Relaxed point defects in MgRu2O6 (P42/mnm)

Each is one defect in a periodic cell, named by the atoms that it adds and removes. Nearby atoms may have rearranged, and its site needn't be the most stable one. Unless it was free, the lattice is the bulk crystal's, which may come from another functional.

One interstitial Al atom (AlMg8O48Ru16), relaxed in r2SCAN with the lattice free:
73
Lattice="0.0167 -9.1109 0 -4.6737 -4.5474 9.0165 -18.7283 0.0321 18.0331" pbc="T T T"
Mg 0.005 -4.56 0.005
O -0.853 -8.158 1.589
O -0.873 -3.595 1.58
O -3.856 -5.455 4.491
Mg -2.37 -2.31 4.49
O -3.876 -0.875 4.484
Ru -4.667 -9.07 6.024
Ru -4.676 -4.598 6.024
O -3.234 -7.78 6.06
O -6.109 -5.888 6.06
O -3.22 -3.275 6.071
O -6.139 -1.282 6.071
O -5.547 -8.142 7.446
O -5.543 -3.594 7.437
Ru -6.98 -6.838 7.476
Ru -6.929 -2.287 7.451
O -6.148 -10.551 9.021
O -7.796 -7.672 9.021
O -6.174 -5.958 9.021
Mg -9.324 -4.863 9.021
O -7.841 -3.234 9.021
Al -9.362 -2.27 9.021
O -8.574 -10.204 10.382
O -10.133 -3.447 10.382
Ru -6.913 -11.398 10.592
O -10.286 -8.11 10.62
Ru -6.98 -6.838 10.567
O -8.421 -5.541 10.62
O -7.901 -7.88 11.904
O -10.806 -5.772 11.904
O -7.872 -12.337 11.958
O -10.818 -10.426 11.958
Ru -9.386 -9.131 11.98
Ru -9.321 -4.521 11.98
O -10.16 -12.761 13.508
O -10.157 -8.229 13.5
Mg -11.663 -6.795 13.507
O -13.221 -5.439 13.551
Mg -11.734 -2.294 13.552
O -13.24 -0.859 13.559
Ru -13.995 -9.068 15.079
O -12.563 -7.774 15.101
O -15.508 -5.862 15.101
Ru -14.076 -4.568 15.079
O -12.591 -3.317 15.155
O -15.496 -1.208 15.155
O -13.095 -10.089 16.439
O -14.977 -3.547 16.439
Ru -16.468 -6.801 16.467
Ru -16.417 -2.25 16.492
O -14.807 -7.995 16.678
O -13.264 -5.641 16.678
Mg -14.057 -13.336 18.038
O -15.584 -10.527 18.038
O -17.233 -7.649 18.038
O -15.556 -5.854 18.038
O -17.223 -3.131 18.038
Mg -18.728 0.019 18.038
Ru -16.401 -11.361 19.584
O -17.834 -10.057 19.613
Ru -16.468 -6.801 19.609
O -17.854 -5.494 19.622
O -17.272 -12.311 21
O -20.147 -10.42 21
Ru -18.714 -9.13 21.035
O -17.258 -7.807 20.988
O -20.177 -5.813 20.988
Ru -18.721 -4.49 21.035
O -19.524 -12.745 22.568
O -19.522 -8.213 22.575
Mg -21.027 -6.779 22.569
O -22.528 -10.042 25.47
O -22.524 -5.493 25.479
